Relaxed structures: Fm-3m K2PdCl6(111) on Fd-3m Ge(111)

1 cell of K2PdCl6(111) on 3 of Ge(111), with [1-10] along [1-21]; the film is strained by +1.9% and +1.9% in the plane and −1.2% along its normal. The learned potential PET-MAD placed the film on the substrate, for up to three pairs of terminations. DFT then relaxed up to 6 Å on each side of the interface, with the rest of the substrate held and the rest of the film rigid, and the same atoms of each slab alone.

The interface (24 Cl, 42 Ge, 3 H, 8 K and 4 Pd atoms), relaxed in r2SCAN+rVV10:
81
Lattice="0 6.9296 0 -6.0012 -3.4648 0 0 0 57.6" pbc="T T F"
H -5.991 1.156 6.788
H -1.99 1.156 6.788
H -3.99 4.621 6.788
Ge -5.992 1.157 8.33
Ge -1.992 1.157 8.33
Ge -3.992 4.622 8.33
Ge -5.993 -1.153 9.109
Ge -3.993 2.312 9.109
Ge -1.992 5.776 9.109
Ge -5.994 -1.154 11.554
Ge -3.993 2.311 11.554
Ge -1.993 5.775 11.554
Ge -3.994 0.001 12.376
Ge -5.994 3.465 12.376
Ge -1.993 3.465 12.376
Ge -4.001 0 14.825
Ge 0 0 14.825
Ge -2 3.465 14.825
Ge -4.001 -2.31 15.642
Ge -2 1.155 15.642
Ge 0 4.62 15.642
Ge -4.001 -2.31 18.092
Ge -2 1.155 18.092
Ge 0 4.62 18.092
Ge -2 -1.155 18.909
Ge -4.001 2.31 18.909
Ge 0 2.31 18.909
Ge -2 -1.155 21.358
Ge -4.001 2.31 21.358
Ge 0 2.31 21.358
Ge -4.001 0 22.175
Ge 0 0 22.175
Ge -2 3.465 22.175
Ge -5.99 -3.453 24.63
Ge -4.006 -0.018 24.63
Ge -2.023 3.477 24.63
Ge -2.006 1.156 25.404
Ge -0.005 4.621 25.404
Ge -4.006 -2.308 25.54
Ge -2.008 1.157 27.838
Ge -0.01 4.622 27.838
Ge -4.008 -2.307 28.055
Ge -1.947 -1.119 28.7
Ge -4.01 2.242 28.698
Ge -0.066 2.348 28.7
Cl -1.572 -0.8 30.929
Cl -3.923 1.764 30.925
Cl -0.525 2.512 30.928
K -4.001 -2.306 32.099
Pd -2.007 1.155 32.657
Cl -3.331 -0.281 34.077
Cl -0.095 0.727 34.067
Cl -2.589 3.019 34.073
K -0.01 4.622 34.6
Cl -5.069 -0.494 37.097
K -2.018 1.158 37.066
Cl -5.066 2.808 37.094
Cl -1.925 4.622 37.097
Pd -0.018 4.623 38.427
K -4.02 -2.307 39.787
Cl -4.112 1.152 39.755
Cl -0.972 2.972 39.757
Cl -0.966 6.277 39.756
Cl -5.926 -2.307 42.585
Cl -3.066 -0.656 42.582
Cl -3.068 2.971 42.585
K -0.018 4.623 42.554
Pd -4.019 -2.306 43.915
Cl -4.967 -0.652 45.244
Cl -4.973 2.972 45.245
Cl -2.111 4.617 45.243
K -2.019 1.157 45.276
K -4.013 -2.306 48.041
Cl -1.077 -0.482 48.094
Cl -3.906 1.156 48.097
Cl -1.072 2.79 48.09
Pd -2.015 1.157 49.456
K -0.019 4.619 50.529
Cl -2.977 -0.498 50.773
Cl -0.103 1.153 50.772
Cl -2.968 2.817 50.772

The strained slab of Fm-3m K2PdCl6(111) alone (24 Cl, 8 K and 4 Pd atoms), relaxed in r2SCAN+rVV10:
36
Lattice="0 6.9296 0 -6.0012 -3.4648 0 0 0 33.6" pbc="T T F"
Cl -1.123 -0.522 7.213
Cl -3.95 1.229 7.208
Cl -1.02 2.8 7.213
K -4.04 -2.306 7.442
Pd -2.034 1.169 8.524
Cl -3.034 -0.443 9.884
Cl -0.142 1.109 9.89
Cl -2.932 2.837 9.884
K -0.034 4.625 9.906
Cl -5.081 -0.494 12.73
K -2.031 1.159 12.699
Cl -5.079 2.809 12.727
Cl -1.938 4.623 12.73
Pd -0.031 4.624 14.06
K -4.032 -2.307 15.42
Cl -4.124 1.153 15.388
Cl -0.984 2.973 15.39
Cl -0.979 6.278 15.389
Cl -5.939 -2.307 18.218
Cl -3.078 -0.656 18.215
Cl -3.081 2.971 18.218
K -0.03 4.624 18.187
Pd -4.031 -2.306 19.548
Cl -4.98 -0.652 20.877
K -2.032 1.158 20.909
Cl -4.985 2.973 20.878
Cl -2.124 4.618 20.876
K -4.026 -2.306 23.674
Cl -1.09 -0.482 23.727
Cl -3.919 1.157 23.73
Cl -1.085 2.79 23.723
Pd -2.028 1.157 25.089
K -0.031 4.62 26.162
Cl -2.989 -0.498 26.406
Cl -0.116 1.153 26.405
Cl -2.981 2.818 26.405
